Relaxed structures: In0.6875Ga0.3125As0.8125P0.1875/In0.625Al0.375P on InP(001)

Each layer is strained to the substrate's lattice, and an alloy is one quasirandom cell.

A superlattice of the two layers (Al7As20Ga6In35P28), relaxed in r2SCAN:
96
Lattice="8.3226 0 0 0 8.3226 0 0 0 34.4431" pbc="T T T"
In 8.291 0.003 0.725
Ga 0.006 4.155 0.747
In 4.198 0.004 0.781
In 4.145 4.152 0.826
As 2.064 0.018 2.246
P 6.262 0.004 2.24
As 1.945 4.14 2.249
As 6.368 4.15 2.221
In 6.291 6.284 3.734
In 6.295 2.031 3.76
In 2.018 2.06 3.835
In 2.029 6.258 3.764
As 4.162 6.247 5.228
As 4.179 2.067 5.28
As 8.292 1.953 5.448
As 8.32 6.356 5.371
In 0.011 4.187 6.809
In 4.144 4.179 6.783
In 4.182 8.295 6.837
Ga 8.288 8.275 6.881
P 6.335 8.212 8.236
As 6.231 4.27 8.304
As 1.981 8.313 8.313
As 2.085 4.168 8.382
In 6.283 2.028 9.63
Ga 2.04 2.065 9.683
Ga 2.096 6.259 9.707
Ga 6.236 6.297 9.654
P 4.181 6.294 10.915
As 4.078 2.039 11.011
As 8.312 6.191 11.052
As 0.081 2.148 11.15
In 4.159 4.233 12.409
Ga 0.008 4.198 12.494
In 4.185 8.258 12.527
In 8.306 8.301 12.617
As 2.009 4.203 13.908
As 6.319 4.175 13.894
P 6.211 8.314 14.048
As 2.119 8.3 14.091
In 2.101 2.143 15.516
In 6.224 2.087 15.479
In 6.236 6.24 15.503
In 2.091 6.193 15.582
As 8.316 2.08 17.025
As 4.173 2.2 17.097
As 4.184 6.129 17.12
As 8.305 6.248 17.069
In 4.156 0.008 18.543
In 0.007 0.012 18.599
Al 4.168 4.158 18.563
In 8.317 4.151 18.585
P 2.201 4.159 19.912
P 6.122 4.156 19.904
P 2.096 0.005 20.038
P 6.229 0.007 20.011
In 2.128 2.121 21.448
In 6.199 2.117 21.414
In 2.127 6.204 21.441
In 6.201 6.208 21.402
P 8.305 2.195 22.828
P 8.304 6.129 22.823
P 4.185 2.083 22.959
P 4.186 6.241 22.951
Al 8.284 4.163 24.147
In 8.274 -0.001 24.155
Al 4.196 4.163 24.161
Al 4.197 8.322 24.169
P 2.08 4.162 25.286
P 2.187 -0.001 25.399
P 6.237 4.162 25.469
P 6.121 -0.001 25.581
In 2.125 2.116 26.78
Al 6.204 2.113 26.782
In 2.124 6.207 26.781
Al 6.205 6.21 26.782
P 8.221 2.076 28.038
P 8.221 6.245 28.038
P 4.271 2.188 28.184
P 4.271 6.134 28.183
Al 4.199 4.162 29.522
In 8.287 4.161 29.483
In 4.206 8.321 29.543
In 8.281 8.321 29.496
P 2.175 4.162 30.799
P 6.147 4.163 30.874
P 2.061 8.32 30.922
P 6.266 8.319 31.021
In 2.082 2.119 32.331
In 2.084 6.2 32.338
In 6.243 2.132 32.382
In 6.241 6.188 32.392
P 4.152 2.091 33.797
P 0.01 2.2 33.826
P 0.013 6.12 33.838
P 4.15 6.228 33.813
